Relaxed crystal structures

Yb2GeS4 (P21/m), relaxed in r2SCAN:
{"group": "P2_1/m", "cell": {"a": 6.497, "b": 6.621, "c": 7.613, "beta": 107.28}, "sites": [["Yb", "2e", 0.2215, 0.25, 0.0563], ["Yb", "2e", 0.2389, 0.25, 0.5584], ["Ge", "2e", 0.7528, 0.25, 0.1905], ["S", "2e", 0.5626, 0.25, 0.3871], ["S", "2e", 0.5646, 0.25, 0.897], ["S", "4f", 0.0088, 0.0023, 0.7487]]}

La2Th2GeS5 (Pmn21), relaxed in PBE:
{"group": "Pmn2_1", "cell": {"a": 4.11, "b": 11.225, "c": 10.811}, "sites": [["La", "2a", 0, 0.7424, 0.31], ["La", "2a", 0, 0.0563, 0.5011], ["Th", "2a", 0, 0.2396, 0.1745], ["Th", "2a", 0, 0.5654, 0.9854], ["Ge", "2a", 0, 0.6159, 0.5568], ["S", "2a", 0, 0.7978, 0.8651], ["S", "2a", 0, 0.9833, 0.1986], ["S", "2a", 0, 0.2987, 0.6188], ["S", "2a", 0, 0.1259, 0.9401], ["S", "2a", 0, 0.4771, 0.2957]]}

MgAl3GeS5 (P-3m1), relaxed in r2SCAN:
{"group": "P-3m1", "cell": {"a": 3.718, "c": 36.072}, "sites": [["Ge", "2d", "1/3", "2/3", 0.0135], ["Al", "2d", "1/3", "2/3", 0.0811], ["S", "2c", 0, 0, 0.1075], ["S", "2d", "1/3", "2/3", 0.2039], ["Al", "2c", 0, 0, 0.2299], ["S", "2c", 0, 0, 0.2897], ["Mg", "2d", "1/3", "2/3", 0.3278], ["S", "2d", "2/3", "1/3", 0.3659], ["Al", "2d", "2/3", "1/3", 0.4257], ["S", "2d", "1/3", "2/3", 0.4517]]}

CaAl3GeS5 (P-3m1), relaxed in r2SCAN:
{"group": "P-3m1", "cell": {"a": 3.778, "c": 36.792}, "sites": [["Ge", "2d", "1/3", "2/3", 0.0128], ["Al", "2d", "1/3", "2/3", 0.0791], ["S", "2c", 0, 0, 0.1041], ["S", "2d", "1/3", "2/3", 0.1981], ["Al", "2d", "2/3", "1/3", 0.2228], ["S", "2d", "2/3", "1/3", 0.2812], ["Ca", "2c", 0, 0, 0.3256], ["S", "2d", "1/3", "2/3", 0.37], ["Al", "2d", "1/3", "2/3", 0.4285], ["S", "2d", "2/3", "1/3", 0.4531]]}
